Relaxed point defects in CoRuP2 (P21)

Each is one defect in a periodic cell, named by the atoms that it adds and removes. Nearby atoms may have rearranged, and its site needn't be the most stable one. Unless it was free, the lattice is the bulk crystal's, which may come from another functional.

One interstitial H atom (Co12HP24Ru12), relaxed in r2SCAN with the lattice free:
49
Lattice="-6.1516 -5.7511 -0.0001 2.6142 -5.7535 -5.6729 3.5479 -5.7599 5.6819" pbc="T T T"
Ru -1.119 -8.675 -4.198
Co 1.935 -5.76 -4.099
P -1.958 -12.293 -3.719
P 0.642 -7.35 -3.368
Co -0.221 -10.989 -2.944
Co -3.334 -8.16 -2.764
Co 2.802 -8.138 -2.848
Co -0.198 -5.25 -2.835
P 1.945 -10.227 -2.323
P 1.961 -4.477 -2.303
P -1.593 -9.413 -1.99
P 4.54 -9.408 -1.985
Co 0.662 -8.645 -1.586
Co 0.655 -2.892 -1.554
Ru -2.427 -11.588 -1.511
Ru -2.462 -5.81 -1.507
P -0.135 -12.26 -1.129
P -0.173 -6.512 -0.967
P 2.303 -13.25 -0.581
P -3.849 -7.494 -0.567
P 2.314 -7.496 -0.585
Ru -1.462 -8.142 -0.06
Ru -1.429 -13.877 -0.036
Ru 1.434 -11.017 0.029
Ru -4.712 -5.255 0.029
Ru 1.462 -5.263 0.021
Ru -1.474 -2.38 -0.039
P -2.314 -4.606 0.545
P -2.299 -10.397 0.58
P 3.824 -10.386 0.579
H -0.353 -12.786 0.67
P 0.172 -9.376 0.943
P 0.166 -3.636 0.943
P 0.153 -15.167 1.004
Ru -3.699 -8.702 1.491
Ru 2.457 -8.691 1.481
Co -0.656 -5.754 1.561
Co -0.656 -11.533 1.663
P 1.625 -12.275 1.986
P 1.604 -6.516 1.97
P -1.949 -7.346 2.255
P -1.993 -13.101 2.378
Co 0.207 -8.137 2.829
Co -2.814 -11.009 2.852
P -0.649 -10.201 3.394
P 1.939 -9.401 3.693
Co -1.958 -8.603 4.049
Ru 1.076 -5.818 4.176
P 3.359 -6.514 4.725
